Relaxed crystal structures

CaPd4As2 (P42/mnm), relaxed in r2SCAN:
{"group": "P4_2/mnm", "cell": {"a": 7.878, "c": 3.905}, "sites": [["Ca", "2a", 0, 0, 0], ["Pd", "8i", 0.168, 0.5808, 0], ["As", "4f", 0.2764, 0.2764, 0]]}

Ca3YPd4 (Im-3m), relaxed in r2SCAN:
{"group": "Im-3m", "cell": {"a": 6.986}, "sites": [["Y", "2a", 0, 0, 0], ["Ca", "6b", 0, 0.5, 0.5], ["Pd", "8c", 0.25, 0.25, 0.25]]}

Ca4Pd3Ag (Im-3m), relaxed in r2SCAN:
{"group": "Im-3m", "cell": {"a": 7.094}, "sites": [["Ag", "2a", 0, 0, 0], ["Pd", "6b", 0, 0.5, 0.5], ["Ca", "8c", 0.25, 0.25, 0.25]]}

Ca2Pd3Zn (R-3m), relaxed in r2SCAN:
{"group": "R-3m", "cell": {"a": 5.602, "c": 12.348}, "sites": [["Zn", "3a", 0, 0, 0], ["Ca", "6c", 0, 0, 0.3726], ["Pd", "9d", 0.5, 0, 0.5]]}

Ca7YPd8 (Pm-3m), relaxed in r2SCAN:
{"group": "Pm-3m", "cell": {"a": 7.006}, "sites": [["Y", "1a", 0, 0, 0], ["Ca", "1b", 0.5, 0.5, 0.5], ["Ca", "3c", 0, 0.5, 0.5], ["Ca", "3d", 0.5, 0, 0], ["Pd", "8g", 0.2438, 0.2438, 0.2438]]}

Ca8Pd7Ag (Pm-3m), relaxed in PBEsol:
{"group": "Pm-3m", "cell": {"a": 6.975}, "sites": [["Ag", "1a", 0, 0, 0], ["Pd", "1b", 0.5, 0.5, 0.5], ["Pd", "3c", 0, 0.5, 0.5], ["Pd", "3d", 0.5, 0, 0], ["Ca", "8g", 0.2539, 0.2539, 0.2539]]}

Ca7LuPd8 (Pm-3m), relaxed in r2SCAN:
{"group": "Pm-3m", "cell": {"a": 6.991}, "sites": [["Lu", "1a", 0, 0, 0], ["Ca", "1b", 0.5, 0.5, 0.5], ["Ca", "3c", 0, 0.5, 0.5], ["Ca", "3d", 0.5, 0, 0], ["Pd", "8g", 0.2398, 0.2398, 0.2398]]}

Ca7YPd8 (Pmm2), relaxed in r2SCAN:
{"group": "Pmm2", "cell": {"a": 7.772, "b": 4.401, "c": 10.773}, "sites": [["Y", "1a", 0, 0, 0.143], ["Ca", "1c", 0.5, 0, 0.1439], ["Ca", "2e", 0.2499, 0, 0.6411], ["Ca", "1b", 0, 0.5, 0.8583], ["Ca", "1d", 0.5, 0.5, 0.8652], ["Ca", "2f", 0.251, 0.5, 0.3634], ["Pd", "1a", 0, 0, 0.4156], ["Pd", "1c", 0.5, 0, 0.4255], ["Pd", "2e", 0.245, 0, 0.9283], ["Pd", "1b", 0, 0.5, 0.5761], ["Pd", "1d", 0.5, 0.5, 0.583], ["Pd", "2f", 0.2339, 0.5, 0.0835]]}

Ca7YPd8 (Pmm2), relaxed in r2SCAN:
{"group": "Pmm2", "cell": {"a": 3.88, "b": 4.407, "c": 21.524}, "sites": [["Y", "1a", 0, 0, 0.0705], ["Ca", "1a", 0, 0, 0.5687], ["Ca", "1c", 0.5, 0, 0.319], ["Ca", "1c", 0.5, 0, 0.818], ["Ca", "1b", 0, 0.5, 0.4291], ["Ca", "1b", 0, 0.5, 0.9287], ["Ca", "1d", 0.5, 0.5, 0.1805], ["Ca", "1d", 0.5, 0.5, 0.6789], ["Pd", "1a", 0, 0, 0.2056], ["Pd", "1a", 0, 0, 0.7106], ["Pd", "1c", 0.5, 0, 0.4596], ["Pd", "1c", 0.5, 0, 0.9649], ["Pd", "1b", 0, 0.5, 0.2866], ["Pd", "1b", 0, 0.5, 0.7891], ["Pd", "1d", 0.5, 0.5, 0.0416], ["Pd", "1d", 0.5, 0.5, 0.5377]]}

CaPd (Cmcm), relaxed in PBEsol:
{"group": "Cmcm", "cell": {"a": 3.888, "b": 10.632, "c": 4.359}, "sites": [["Ca", "4c", 0, 0.1402, 0.25], ["Pd", "4c", 0, 0.4235, 0.25]]}
